Relaxed surfaces of Sb2Te3 (Pnma)

Miller indices refer to the conventional cell with roughly a = 12.6 Å, b = 4.2 Å, c = 12.3 Å. A slab's termination, or an adsorbate's site, needn't be the most stable one. Unless it was free, the lattice is the bulk crystal's, which may come from another functional.

A (100) slab (8 Sb and 12 Te atoms), relaxed in r2SCAN+D4:
20
Lattice="4.2506 0 0 0 12.2268 0 0 0 26.395" pbc="T T F"
Te 3.188 9.918 7.081
Te 1.063 6.617 8.02
Sb 1.063 11.647 8.144
Te 3.188 1.792 9.249
Sb 3.188 7.972 9.406
Sb 1.063 4.013 10.339
Te 1.063 10.563 10.71
Te 3.188 5.632 11.579
Sb 3.188 0.535 11.754
Te 1.063 2.445 12.742
Te 3.188 8.558 13.653
Sb 1.063 6.649 14.641
Te 1.063 11.745 14.816
Te 3.188 4.45 15.685
Sb 3.188 10.127 16.056
Sb 1.063 1.859 16.989
Te 1.063 7.906 17.146
Sb 3.188 5.533 18.251
Te 3.188 0.504 18.375
Te 1.063 3.804 19.314

A (113) slab (32 Sb and 48 Te atoms), relaxed in r2SCAN+D4 with the first 28 atoms held:
80
Lattice="13.7816 0 0 -3.9329 17.223 0 0 0 25.7024" pbc="T T F"
Te -2.636 16.984 10.676
Sb 1.548 2.728 10.994
Te 11.8 4.266 11.004
Te 1.937 5.946 11.127
Sb 9.896 6.46 11.105
Sb 2.35 9.306 11.129
Te -0.96 13.56 11.692
Te 2.942 12.07 11.805
Sb 9.801 1.947 12.392
Te 3.979 2.46 12.371
Sb -0.367 16.323 12.368
Te 7.898 4.141 12.493
Sb 4.367 5.678 12.503
Te 4.619 8.645 12.822
Te 7.592 16.298 12.881
Te 7.532 0.249 13.039
Sb 5.162 14.92 13.138
Sb 9.292 13.557 13.229
Te 10.855 11.005 13.328
Te -0.014 2.609 13.546
Te 6.862 12.179 13.487
Sb 0.237 5.576 13.865
Te 10.489 7.113 13.875
Te 0.626 8.794 13.997
Sb 8.585 9.307 13.976
Sb 1.039 12.153 14
Te -2.271 16.407 14.562
Te 1.632 14.917 14.676
Te 10.297 10.195 7.237
Te 6.522 11.869 7.359
Te 12.713 0.678 7.466
Te 0.025 5.102 7.521
Sb -1.674 7.512 7.64
Te -1.509 14.108 7.626
Te 9.718 6.074 7.763
Sb 7.696 9.302 7.821
Sb -1.284 16.866 8.147
Sb 11.465 3.683 8.229
Te 3.257 3.028 8.282
Sb 3.408 6.225 8.659
Te 3.826 9.117 8.759
Te 0.061 10.673 8.96
Sb 0.601 13.359 9.32
Te 1.266 16.719 9.377
Te 9.104 1.498 9.643
Sb 7.428 16.937 9.604
Sb 5.425 2.384 9.853
Te 5.848 5.72 10.032
Te 5.179 14.892 9.953
Sb 10.875 10.652 10.06
Sb 6.479 12.344 10.089
Te 9.07 13.454 10.27
Te -1.548 8.035 10.479
Te 8.167 9.357 10.595
Sb 8.422 4.721 15.203
Te 6.512 6.88 15.212
Te 2.647 5.253 15.388
Sb 2.438 1.729 15.506
Te 10.123 1.978 15.811
Sb 3.14 8.603 15.789
Te 3.288 11.537 15.794
Sb 7.798 16.576 15.766
Sb 7.55 0.799 15.917
Te 6.164 3.218 16.036
Te 5.437 15.094 16.221
Te 12.403 5.549 16.28
Sb -0.909 8.874 16.37
Sb 6.971 12.499 16.371
Te 9.334 13.915 16.419
Te 8.978 9.935 16.712
Te -0.745 11.781 16.927
Sb -0.087 15.148 16.937
Te 0.393 2.012 17.397
Te 4.353 0.588 17.478
Sb 0.947 4.811 17.666
Sb 7.276 7.822 17.729
Te 1.254 8.27 18.035
Sb 1.723 11.717 18.238
Te 4.913 9.04 18.299
Te 1.924 14.451 18.795

A (212) slab (32 Sb and 48 Te atoms), relaxed in r2SCAN+D4 with the first 26 atoms held:
80
Lattice="14.8918 0 0 4.853 14.8521 0 0 0 28.3391" pbc="T T F"
Te 12.483 3.553 11.958
Te 16.716 14.294 12.213
Sb 8.958 14.69 12.179
Te 0.935 0.649 13.046
Sb 8.693 0.253 13.08
Te 5.168 11.39 13.301
Sb 6.582 4.768 13.822
Te 9.595 5.969 13.901
Te 15.198 8.72 13.915
Te 8.965 12.314 13.851
Sb 12.815 1.386 13.998
Te 3.824 3.611 13.965
Sb 12.764 7.141 14.09
Sb 2.46 6.162 14.249
Sb 17.301 11.917 14.341
Te 14.919 4.583 14.424
Te 5.63 7.334 14.438
Te 11.401 9.692 14.374
Te 6.259 0.989 14.488
Sb 8.642 8.535 14.518
Te 10.057 1.913 15.038
Te 14.289 12.654 15.293
Sb 6.532 13.05 15.259
Te 18.254 13.861 16.126
Sb 11.119 13.465 16.161
Te 17.633 9.75 16.382
Te 10.312 14.185 7.119
Sb 3.002 0.195 8.193
Te 14.307 14.483 8.409
Sb 6.919 0.769 9.075
Te 14.402 1.007 9.119
Sb 11.069 1.332 10.041
Te 3.842 2.131 9.969
Te 7.618 12.938 10.197
Te 6.404 5.145 11.032
Te 12.265 7.44 11.015
Sb 15.191 2.755 11.086
Sb 9.199 6.449 11.092
Sb 15.39 8.775 11.1
Te 17.856 10.133 11.103
Te 14.018 11.279 11.053
Te 11.401 13.678 11.105
Sb 4.913 13.554 11.156
Te 8.177 8.973 11.331
Te 8.791 2.51 11.385
Te 2.58 6.105 11.428
Sb 11.474 10.092 11.465
Sb 4.911 7.818 11.574
Te 6.501 10.773 16.916
Te 1.39 2.048 17.126
Sb 4.169 2.956 17.123
Te 13.113 7.368 17.134
Te 7.64 4.24 17.317
Sb 10.78 5.773 17.328
Sb 15.159 14.652 17.261
Te 12.615 3.217 17.435
Sb 15.05 4.741 17.397
Te 9.148 8.273 17.405
Sb 14.6 10.677 17.397
Te 3.441 5.698 17.533
Te 8.729 14.347 17.458
Sb 6.602 6.89 17.689
Te 7.551 0.325 18.101
Sb 4.041 11.772 18.121
Te 11.791 11.062 18.471
Te 15.801 12.343 19.24
Sb 8.481 12.181 19.316
Sb 1.339 1.53 20.013
Te 9.95 1.745 20.125
Te 4.692 2.765 20.108
Sb 8.281 4.087 20.103
Te 10.467 5.912 20.116
Te 13.614 0.488 20.237
Sb 12.446 13.149 20.197
Sb 12.524 3.085 20.266
Sb 3.786 5.367 20.35
Te 6.327 6.936 20.449
Te 6.038 12.907 20.361
Te 15.495 4.223 20.532
Te 9.939 13.564 21.337

A (212) slab (48 Sb and 72 Te atoms), relaxed in r2SCAN+D4 with the first 26 atoms held:
120
Lattice="14.8918 0 0 4.853 14.8521 0 0 0 34.5002" pbc="T T F"
Te 10.057 1.913 15.038
Te 14.289 12.654 15.293
Sb 6.532 13.05 15.259
Te 18.254 13.861 16.126
Sb 11.119 13.465 16.161
Te 17.633 9.75 16.382
Sb 4.156 3.128 16.902
Te 6.539 10.674 16.932
Te 1.398 1.971 17.046
Te 7.168 4.329 16.982
Te 12.771 7.08 16.995
Sb 15.241 14.598 17.078
Sb 10.338 5.501 17.17
Sb 14.925 4.522 17.33
Sb 14.875 10.277 17.422
Te 12.492 2.943 17.505
Te 3.204 5.694 17.518
Te 8.974 8.052 17.454
Sb 6.216 6.895 17.598
Te 8.686 14.201 17.568
Te 7.63 0.272 18.119
Sb 4.105 11.41 18.34
Te 11.863 11.014 18.374
Sb 8.693 11.825 19.241
Te 15.827 12.221 19.207
Te 15.207 8.11 19.462
Te 10.349 13.873 7.171
Sb 7.925 14.838 8.197
Te 14.312 14.237 8.35
Te 14.403 0.862 8.917
Sb 6.985 0.503 9.087
Sb 10.992 1.197 9.968
Te 3.924 1.906 10.026
Te 7.585 12.814 10.236
Sb 15.122 2.702 10.846
Te 6.307 4.981 10.887
Te 12.271 7.243 10.89
Sb 8.967 6.235 11.019
Sb 4.823 13.548 10.986
Te 14.028 11.131 11.072
Sb 15.304 8.605 11.181
Te 11.411 13.485 11.205
Te 8.74 2.348 11.326
Te 8.119 8.878 11.297
Sb 11.494 9.889 11.293
Te 17.766 9.997 11.278
Te 2.425 5.868 11.395
Sb 4.67 7.644 11.385
Te 12.508 3.439 11.807
Te 16.544 14.171 12.067
Sb 8.994 14.612 12.161
Te 0.791 0.679 12.829
Sb 8.639 0.127 13.167
Te 5.222 11.473 13.277
Sb 6.359 4.738 13.757
Te 9.364 5.929 13.825
Sb 12.685 1.333 13.854
Te 3.698 3.439 14.006
Sb 12.688 6.885 13.983
Te 15.091 8.457 14.01
Te 8.928 12.104 14.001
Te 5.309 7.385 14.196
Sb 8.627 8.739 14.244
Te 11.43 9.547 14.199
Sb 2.265 5.987 14.255
Sb 17.427 11.819 14.347
Te 14.773 4.351 14.45
Te 6.209 0.986 14.493
Sb 1.595 1.5 19.93
Te 4.108 9.004 19.908
Te 10.446 5.51 20.02
Sb 12.706 13.03 20.098
Te 4.821 2.741 20.165
Te 13.837 0.358 20.345
Sb 12.439 2.916 20.339
Sb 8.012 3.926 20.297
Te 6.569 6.512 20.449
Te 10.064 1.369 20.519
Te 15.698 4.089 20.596
Sb 3.786 5.302 20.619
Te 6.27 12.562 20.594
Sb 12.532 8.555 20.664
Te 10.026 13.463 21.225
Sb 16.608 9.836 21.31
Te 9.602 9.462 21.678
Sb 6.324 10.125 22.269
Te 13.554 10.574 22.462
Te 12.647 6.523 22.699
Te 16.518 7.578 23.111
Te 8.093 4.223 23.178
Sb 5.639 2.679 23.374
Te 3.918 11.207 23.393
Te 7.628 0.103 23.523
Te 2.62 1.23 23.515
Te 16.232 13.766 23.5
Sb 10.083 1.584 23.636
Te 4.193 5.201 23.57
Sb 10.403 11.479 23.605
Sb 19.035 14.71 23.566
Sb 9.82 7.484 23.749
Te 13.406 2.611 23.753
Sb 1.566 3.91 23.786
Te 7.564 11.969 24.141
Sb 14.163 8.571 24.43
Te 6.856 7.972 24.687
Sb 3.627 9.224 25.405
Te 10.913 9.232 25.596
Te 16.042 10.191 26.239
Sb 3.251 1.135 26.314
Te 5.498 2.867 26.256
Sb 7.385 0.104 26.359
Sb 7.539 10.101 26.353
Sb 15.967 13.453 26.378
Te 9.702 13.568 26.352
Te 19.474 14.648 26.496
Te 10.317 1.396 26.613
Sb 13.789 2.466 26.584
Te 1.361 3.949 26.645
Te 13.38 12.363 26.558
Te 5.003 10.717 27.383

A (113) slab (32 Sb and 48 Te atoms), relaxed in r2SCAN+D4 with the first 31 atoms held:
80
Lattice="13.7816 0 0 -3.9329 17.223 0 0 0 26.1914" pbc="T T F"
Te -0.96 13.56 11.027
Te 2.942 12.07 11.14
Sb 9.801 1.947 11.727
Te 3.979 2.46 11.705
Sb -0.367 16.323 11.703
Te 7.898 4.141 11.828
Sb 4.367 5.678 11.838
Te 4.619 8.645 12.156
Te 7.592 16.298 12.216
Te 7.532 0.249 12.374
Sb 5.162 14.92 12.473
Sb 9.292 13.557 12.564
Te 10.855 11.005 12.663
Te 6.862 12.179 12.822
Te -0.014 2.609 12.881
Sb 0.237 5.576 13.2
Te 10.489 7.113 13.209
Te 0.626 8.794 13.332
Sb 8.585 9.307 13.311
Sb 1.039 12.153 13.335
Te -2.271 16.407 13.897
Te 1.632 14.917 14.01
Sb 2.255 1.948 14.573
Sb 8.49 4.794 14.597
Te 2.668 5.308 14.576
Te 6.587 6.988 14.698
Sb 3.056 8.525 14.708
Te 3.308 11.492 15.027
Te 10.214 1.923 15.086
Te 6.221 3.097 15.245
Sb 7.784 0.544 15.344
Te -1.302 14.106 6.932
Sb -1.119 16.849 7.5
Te 3.324 3.084 7.629
Sb 3.561 6.344 8.075
Te 0.258 10.752 8.127
Te 4.253 9.145 8.45
Sb 0.741 13.415 8.748
Te 1.379 16.76 8.728
Te 9.509 1.34 9.029
Sb 5.486 2.46 9.22
Te 8.882 13.342 9.349
Sb 7.248 16.127 9.34
Te 5.942 5.702 9.381
Te -1.559 8.082 9.625
Te 4.928 14.558 9.618
Sb 10.769 10.485 9.782
Te 8.238 9.231 9.924
Sb 6.71 11.743 9.969
Te -2.689 16.981 9.953
Sb 2.044 9.597 10.104
Sb 1.505 2.723 10.292
Te 1.89 5.978 10.459
Sb 10.114 6.409 10.491
Te 11.881 4.301 10.718
Te 9.48 13.616 15.51
Sb 8.263 16.178 15.584
Te 12.477 5.553 15.685
Te 5.633 14.982 15.713
Sb -0.866 8.829 15.806
Te 9.227 9.771 16.123
Te -0.672 11.752 16.304
Sb -0.016 15.186 16.32
Sb 7.027 11.543 16.426
Te 4.417 0.616 16.727
Te 0.535 2.122 16.769
Sb 1.137 5.077 17.01
Te 1.296 8.187 17.417
Sb 6.854 7.464 17.477
Sb 1.848 11.633 17.508
Te 5.137 9.665 17.603
Sb 10.414 2.275 17.902
Te 8.829 4.796 18.029
Te 2.132 14.385 18.033
Sb 6.364 3.448 18.095
Te 4.729 5.793 18.294
Te 8.306 16.719 18.387
Te 8.23 0.687 18.473
Sb 6.042 15.03 18.553
Te 7.843 12.783 18.786

A (211) slab (32 Sb and 48 Te atoms), relaxed in r2SCAN+D4 with the first 32 atoms held:
80
Lattice="12.9446 0 0 2.7915 15.3734 0 0 0 27.8819" pbc="T T F"
Te 13.48 8.698 11.462
Te 14.86 12.615 11.785
Sb 10.713 7.089 11.987
Te 12.058 14.887 12.034
Te 1.749 0.538 12.235
Te 5.612 2.254 12.223
Te 1.765 4.702 12.154
Te 8.388 13.463 12.304
Te 11.039 3.278 12.424
Sb 12.385 11.076 12.471
Te 8.238 5.55 12.673
Te 9.617 9.467 12.996
Sb 6.669 7.869 13.454
Te 4.19 10.111 13.817
Sb 11.745 0.856 13.867
Sb 2.845 2.517 13.895
Sb 5.913 13.551 13.987
Sb 9.957 15.212 14.015
Te 4.567 5.957 14.065
Sb 2.089 8.199 14.428
Te 12.085 6.601 14.886
Te 13.464 10.518 15.208
Sb 9.317 4.992 15.41
Te 10.663 12.79 15.458
Te 4.217 0.157 15.646
Te 13.314 2.605 15.578
Te 6.992 11.366 15.728
Te 3.145 13.814 15.659
Te 9.643 1.181 15.847
Sb 10.989 8.978 15.895
Te 6.842 3.453 16.097
Te 8.222 7.37 16.42
Te 6.986 10.078 7.371
Sb 6.056 2.596 7.509
Sb 9.987 3.985 7.566
Te 2.619 10.924 7.925
Sb 5.129 12.277 7.859
Te 3.594 15.036 8.63
Te 10.634 1.496 8.742
Te 3.476 2.81 8.668
Te 6.95 0.284 8.89
Te 7.497 4.582 8.922
Te 12.143 5.226 8.918
Sb 12.176 9.256 8.914
Te 2.602 7.009 8.961
Sb 14.405 13.33 9.018
Te 9.675 7.798 9.244
Te 11.147 11.684 9.585
Sb 8.009 10.11 9.975
Sb 12.977 2.871 10.37
Sb 3.952 5.133 10.364
Sb 4.407 0.333 10.629
Te 5.569 12.169 10.636
Te 6.008 8.1 10.683
Sb 8.543 1.955 10.755
Sb 3.564 10.126 10.972
Sb 5.194 5.942 16.91
Sb 13.159 14.112 17.127
Te 3.188 3.899 17.246
Te 2.749 7.968 17.199
Sb 1.559 0.362 17.253
Sb 4.805 10.935 17.518
Sb 8.725 13.197 17.512
Sb 13.693 5.958 17.907
Te 10.555 4.384 18.297
Te 12.027 8.269 18.638
Sb 7.297 2.737 18.863
Te 6.155 9.059 18.921
Te 11.961 0.411 18.992
Sb 9.526 6.812 18.967
Te 9.559 10.842 18.964
Te 14.205 11.485 18.96
Te 11.068 14.572 19.14
Te 5.281 13.257 19.214
Te 5.164 1.032 19.252
Sb 3.629 3.79 20.022
Te 6.139 5.143 19.957
Sb 11.715 12.083 20.316
Sb 2.702 13.472 20.373
Te 1.771 5.989 20.511

A (301) slab (24 Sb and 36 Te atoms), relaxed in r2SCAN+D4 with the first 32 atoms held:
60
Lattice="4.2506 0 0 0 38.9529 0 0 0 29.4561" pbc="T T F"
Sb 3.188 30.532 11.607
Te 1.063 27.91 11.863
Sb 3.188 25.478 12.159
Sb 1.063 10.79 12.351
Te 1.063 23.385 12.424
Sb 3.188 6.972 12.506
Sb 1.063 18.744 12.835
Te 3.188 2.332 12.917
Sb 3.188 14.926 12.99
Sb 1.063 0.239 13.182
Te 3.188 36.759 13.478
Sb 1.063 34.137 13.734
Te 1.063 8.423 14.038
Te 3.188 11.748 14.086
Te 3.188 32.296 14.469
Te 3.188 20.438 14.606
Te 1.063 16.792 14.85
Te 1.063 4.934 14.987
Te 1.063 25.482 15.37
Te 3.188 28.807 15.418
Sb 3.188 3.093 15.722
Te 1.063 0.471 15.978
Sb 3.188 36.991 16.274
Sb 1.063 22.304 16.466
Te 1.063 34.898 16.539
Sb 3.188 18.486 16.621
Sb 1.063 30.258 16.95
Te 3.188 13.845 17.032
Sb 3.188 26.44 17.105
Sb 1.063 11.752 17.297
Te 3.188 9.32 17.593
Sb 1.063 6.698 17.849
Te 3.188 5.249 7.401
Te 1.063 1.543 8.328
Sb 1.063 6.856 8.808
Te 3.188 29.784 8.802
Sb 1.063 27.698 9.091
Sb 3.188 3.141 9.377
Te 3.188 25.281 9.386
Sb 1.063 22.601 9.707
Te 3.188 20.702 10.057
Te 3.188 8.808 10.403
Te 1.063 32.41 10.9
Te 1.063 5.178 11.016
Te 1.063 13.944 11.25
Te 3.188 17.283 11.319
Te 1.063 19.947 18.137
Te 3.188 23.286 18.206
Te 3.188 32.052 18.44
Te 3.188 4.82 18.556
Te 1.063 28.422 19.053
Te 1.063 16.528 19.399
Sb 3.188 14.629 19.749
Te 1.063 11.949 20.07
Sb 1.063 34.089 20.079
Sb 3.188 9.532 20.365
Sb 3.188 30.374 20.648
Te 1.063 7.446 20.655
Te 3.188 35.686 21.128
Te 1.063 31.981 22.055
